Relaxed structures: P-3m1 PtSe2(0001) on C2/c Ba2ZnO3(001)

11 cells of PtSe2(0001) on 4 of Ba2ZnO3(001), with [1-100] along [1-10]; the film is strained by +2.4% and −3.1% in the plane and +0.9% along its normal. The learned potential PET-MAD placed the film on the substrate, for up to three pairs of terminations. DFT then relaxed up to 6 Å on each side of the interface, with the rest of the substrate held and the rest of the film rigid, and the same atoms of each slab alone.

The interface (48 Ba, 72 O, 33 Pt, 66 Se and 24 Zn atoms), relaxed in r2SCAN+rVV10:
243
Lattice="-2.9014 5.6641 0 -17.4084 -11.3282 0 0 0 48" pbc="T T F"
O -16.703 -6.973 7.322
O -10.901 -6.973 7.322
O -7.999 -1.309 7.322
O -2.196 -1.309 7.322
Ba -14.23 -7.049 7.638
Ba -11.329 -1.384 7.638
Ba -5.526 -1.384 7.638
Ba -2.624 4.28 7.638
O -14.493 -9.381 8.486
O -11.592 -3.717 8.486
O -5.789 -3.717 8.486
O -2.887 1.947 8.486
Ba -17.08 -9.006 8.697
Zn -17.057 -5.643 8.655
Zn -11.254 -5.643 8.655
Ba -14.178 -3.342 8.697
Ba -8.376 -3.342 8.697
Zn -8.353 0.021 8.655
Zn -2.55 0.021 8.655
Ba -5.474 2.322 8.697
O -18.347 -6.756 9.815
O -12.544 -6.756 9.815
O -15.402 -5.713 9.781
O -9.6 -5.713 9.781
O -9.642 -1.092 9.815
O -3.84 -1.092 9.815
O -6.698 -0.049 9.781
O -0.895 -0.049 9.781
Zn -19.606 -5.68 10.9
Zn -13.804 -5.68 10.9
Zn -10.902 -0.015 10.9
Zn -5.099 -0.015 10.9
Ba -16.724 -3.358 11.085
Ba -10.921 -3.358 11.085
Ba -8.02 2.306 11.085
Ba -2.217 2.306 11.085
O -16.453 -9.41 11.297
O -13.552 -3.745 11.297
O -7.749 -3.745 11.297
O -4.847 1.919 11.297
Ba -16.717 -6.849 12.007
Ba -10.914 -6.849 12.007
Ba -8.013 -1.185 12.007
Ba -2.21 -1.185 12.007
O -13.97 -6.782 12.542
O -11.068 -1.118 12.542
O -5.266 -1.118 12.542
O -2.364 4.546 12.542
O -16.562 -4.546 13.403
O -10.759 -4.546 13.403
O -7.858 1.118 13.403
O -2.055 1.118 13.403
Ba -16.708 -10.152 13.916
Ba -13.807 -4.487 13.916
Ba -8.004 -4.487 13.916
Ba -5.103 1.177 13.916
O -17.007 -7.603 14.639
O -14.105 -1.939 14.639
O -8.303 -1.939 14.639
O -5.401 3.725 14.639
Ba -13.803 -7.989 14.886
Ba -10.902 -2.325 14.886
Ba -5.099 -2.325 14.886
Ba -2.198 3.339 14.886
Zn -16.716 -5.687 15.019
Zn -10.913 -5.687 15.019
Zn -8.011 -0.023 15.019
Zn -2.209 -0.023 15.019
O -15.076 -5.697 16.106
O -9.273 -5.697 16.106
O -17.978 -4.587 16.106
O -12.175 -4.587 16.106
O -6.372 -0.033 16.106
O -0.569 -0.033 16.106
O -9.273 1.077 16.106
O -3.471 1.077 16.106
Zn -19.24 -5.687 17.193
Zn -13.437 -5.687 17.193
Zn -10.535 -0.023 17.193
Zn -4.733 -0.023 17.193
Ba -16.349 -7.989 17.326
Ba -13.448 -2.325 17.326
Ba -7.645 -2.325 17.326
Ba -4.743 3.339 17.326
O -18.949 -7.603 17.573
O -13.146 -7.603 17.573
O -10.244 -1.939 17.573
O -4.442 -1.939 17.573
Ba -16.346 -4.487 18.296
Ba -10.543 -4.487 18.296
Ba -7.642 1.177 18.296
Ba -1.839 1.177 18.296
O -16.492 -10.21 18.809
O -13.59 -4.546 18.809
O -7.787 -4.546 18.809
O -4.886 1.118 18.809
O -16.183 -6.782 19.671
O -13.281 -1.118 19.671
O -7.478 -1.118 19.671
O -4.577 4.546 19.671
Ba -13.425 -6.852 20.224
Ba -19.215 -6.833 20.211
Ba -10.546 -1.193 20.201
Ba -4.734 -1.164 20.192
O -16.572 -3.737 20.932
O -10.789 -3.75 20.928
O -2.109 1.943 20.913
O -7.886 1.955 20.912
Ba -16.311 -9.014 21.144
Ba -13.449 -3.373 21.139
Ba -7.646 -3.351 21.107
Ba -4.72 2.34 21.115
Zn -16.333 -5.67 21.32
Zn -10.541 -5.683 21.305
Zn -7.642 0.024 21.276
Zn -1.842 0.018 21.297
O -8.904 -1.072 22.327
O -11.76 -6.767 22.434
O -17.597 -6.748 22.424
O -14.706 -5.703 22.409
O -8.921 -5.695 22.422
O -3.147 -1.035 22.408
O -6.063 0.033 22.447
O -0.224 0.004 22.386
Zn -10.161 0.055 23.509
Zn -4.399 0.12 23.529
Ba -7.303 2.321 23.529
Zn -13.07 -5.654 23.571
Zn -18.893 -5.609 23.551
Ba -10.183 -3.46 23.552
Ba -15.955 -3.409 23.617
Ba -1.487 2.326 23.565
O -15.638 -9.369 23.685
O -12.745 -3.726 23.698
O -6.946 -3.685 23.653
O -4.068 2.02 23.672
Ba -12.94 -1.406 24.532
Ba -7.371 -1.319 24.453
Ba -4.379 4.373 24.527
Ba -15.917 -7.065 24.59
O -10.307 -1.331 24.832
O -13.412 -6.987 24.903
O -19.303 -6.926 24.885
O -4.712 -1.175 24.972
Se -4.391 -0.762 27.176
Se -18.088 -6.929 27.316
Se -11.033 -0.197 27.349
Se -0.927 0.807 27.293
Se -7.564 1.288 27.257
Se -14.913 -8.996 27.359
Se -11.549 -7.444 27.416
Se -14.677 -5.343 27.362
Se -11.24 -3.842 27.37
Se -7.89 -2.354 27.411
Se -4.097 2.796 27.355
Pt -19.091 -5.049 28.645
Pt -5.666 -2.476 28.585
Pt -2.209 -0.94 28.61
Pt -8.839 -0.404 28.637
Pt -5.399 1.116 28.616
Pt -1.946 2.665 28.639
Pt -15.944 -7.097 28.682
Pt -12.522 -5.543 28.694
Pt -15.688 -3.498 28.72
Pt -12.271 -1.939 28.694
Pt -9.109 -4.021 28.751
Se -17.203 -8.824 29.944
Se -6.648 -0.597 29.893
Se -3.245 0.914 29.884
Se -6.426 3.078 29.901
Se -13.765 -7.253 30.034
Se -10.375 -5.74 30.004
Se -16.963 -5.232 29.967
Se -6.904 -4.186 29.968
Se -13.52 -3.666 30.002
Se -10.105 -2.06 30.018
Se -2.906 4.548 29.972
Se -15.118 -8.962 32.686
Se -11.689 -7.417 32.686
Se -18.283 -6.902 32.686
Se -14.854 -5.358 32.686
Se -11.425 -3.813 32.686
Se -7.996 -2.268 32.686
Se -4.567 -0.723 32.686
Se -11.161 -0.208 32.686
Se -1.138 0.821 32.686
Se -7.732 1.336 32.686
Se -4.303 2.881 32.686
Pt -16.115 -7.076 34.001
Pt -12.686 -5.531 34.001
Pt -19.28 -5.016 34.001
Pt -9.257 -3.986 34.001
Pt -15.851 -3.471 34.001
Pt -5.828 -2.441 34.001
Pt -12.422 -1.927 34.001
Pt -2.399 -0.897 34.001
Pt -8.993 -0.382 34.001
Pt -5.565 1.163 34.001
Pt -2.136 2.708 34.001
Se -17.377 -8.792 35.315
Se -13.948 -7.248 35.315
Se -10.519 -5.703 35.315
Se -17.113 -5.188 35.315
Se -7.09 -4.158 35.315
Se -13.684 -3.643 35.315
Se -10.255 -2.098 35.315
Se -6.827 -0.554 35.315
Se -3.398 0.991 35.315
Se -6.563 3.051 35.315
Se -3.134 4.596 35.315
Se -15.294 -8.96 38.018
Se -11.865 -7.416 38.018
Se -18.459 -6.901 38.018
Se -15.03 -5.356 38.018
Se -11.601 -3.811 38.018
Se -8.172 -2.266 38.018
Se -4.744 -0.721 38.018
Se -11.338 -0.207 38.018
Se -1.315 0.823 38.018
Se -7.909 1.338 38.018
Se -4.48 2.883 38.018
Pt -16.564 -10.679 39.316
Pt -16.301 -7.074 39.316
Pt -12.872 -5.53 39.316
Pt -9.443 -3.985 39.316
Pt -16.037 -3.47 39.316
Pt -6.014 -2.44 39.316
Pt -12.608 -1.925 39.316
Pt -2.585 -0.895 39.316
Pt -9.179 -0.38 39.316
Pt -5.75 1.164 39.316
Pt -2.321 2.709 39.316
Se -17.567 -8.79 40.634
Se -14.138 -7.246 40.634
Se -10.709 -5.701 40.634
Se -17.303 -5.186 40.634
Se -7.28 -4.156 40.634
Se -13.874 -3.641 40.634
Se -10.445 -2.097 40.634
Se -7.016 -0.552 40.634
Se -3.588 0.993 40.634
Se -6.753 3.053 40.634
Se -3.324 4.597 40.634

The strained slab of P-3m1 PtSe2(0001) alone (33 Pt and 66 Se atoms), relaxed in r2SCAN+rVV10:
99
Lattice="-2.9014 5.6641 0 -17.4084 -11.3282 0 0 0 26.88" pbc="T T F"
Se -14.931 -8.937 6.808
Se -11.502 -7.392 6.808
Se -18.097 -6.877 6.809
Se -14.667 -5.332 6.808
Se -11.238 -3.788 6.808
Se -7.809 -2.243 6.807
Se -4.381 -0.698 6.807
Se -10.974 -0.183 6.807
Se -0.952 0.847 6.808
Se -7.546 1.361 6.808
Se -4.117 2.907 6.808
Pt -15.934 -7.049 8.127
Pt -12.505 -5.504 8.127
Pt -19.1 -4.989 8.127
Pt -9.076 -3.959 8.126
Pt -15.67 -3.444 8.126
Pt -5.648 -2.414 8.126
Pt -12.241 -1.9 8.126
Pt -2.218 -0.87 8.127
Pt -8.813 -0.355 8.126
Pt -5.384 1.189 8.127
Pt -1.955 2.734 8.127
Se -17.205 -8.767 9.424
Se -13.775 -7.222 9.424
Se -10.346 -5.677 9.424
Se -16.941 -5.162 9.424
Se -6.918 -4.133 9.424
Se -13.512 -3.618 9.424
Se -10.082 -2.074 9.425
Se -6.654 -0.528 9.425
Se -3.225 1.016 9.425
Se -6.391 3.076 9.424
Se -2.961 4.621 9.424
Se -15.124 -8.936 12.125
Se -11.695 -7.392 12.125
Se -18.29 -6.877 12.125
Se -14.861 -5.332 12.125
Se -11.432 -3.787 12.125
Se -8.003 -2.242 12.125
Se -4.574 -0.698 12.125
Se -11.168 -0.183 12.125
Se -1.145 0.847 12.125
Se -7.739 1.362 12.125
Se -4.31 2.907 12.125
Pt -16.386 -10.654 13.44
Pt -16.122 -7.05 13.44
Pt -12.693 -5.505 13.44
Pt -9.264 -3.96 13.44
Pt -15.858 -3.446 13.44
Pt -5.835 -2.416 13.44
Pt -12.429 -1.901 13.44
Pt -2.406 -0.871 13.44
Pt -9 -0.356 13.44
Pt -5.571 1.189 13.44
Pt -2.142 2.733 13.44
Se -17.384 -8.767 14.754
Se -13.955 -7.222 14.754
Se -10.526 -5.677 14.754
Se -17.12 -5.162 14.754
Se -7.097 -4.132 14.754
Se -13.691 -3.617 14.754
Se -10.262 -2.073 14.754
Se -6.833 -0.528 14.754
Se -3.404 1.017 14.754
Se -6.569 3.077 14.754
Se -3.14 4.621 14.754
Se -15.301 -8.935 17.457
Se -11.872 -7.39 17.457
Se -18.466 -6.875 17.457
Se -15.037 -5.33 17.457
Se -11.608 -3.785 17.457
Se -8.179 -2.241 17.457
Se -4.75 -0.696 17.457
Se -11.344 -0.181 17.457
Se -1.321 0.849 17.457
Se -7.915 1.364 17.457
Se -4.486 2.909 17.457
Pt -16.571 -10.653 18.754
Pt -16.307 -7.049 18.754
Pt -12.878 -5.504 18.754
Pt -9.449 -3.959 18.754
Pt -16.044 -3.444 18.754
Pt -6.02 -2.414 18.754
Pt -12.615 -1.899 18.754
Pt -2.591 -0.87 18.754
Pt -9.186 -0.355 18.754
Pt -5.757 1.19 18.754
Pt -2.328 2.735 18.754
Se -17.574 -8.765 20.073
Se -14.145 -7.22 20.073
Se -10.716 -5.675 20.073
Se -17.31 -5.16 20.073
Se -7.287 -4.13 20.073
Se -13.881 -3.616 20.073
Se -10.452 -2.071 20.073
Se -7.023 -0.526 20.073
Se -3.594 1.019 20.073
Se -6.759 3.078 20.073
Se -3.33 4.623 20.073
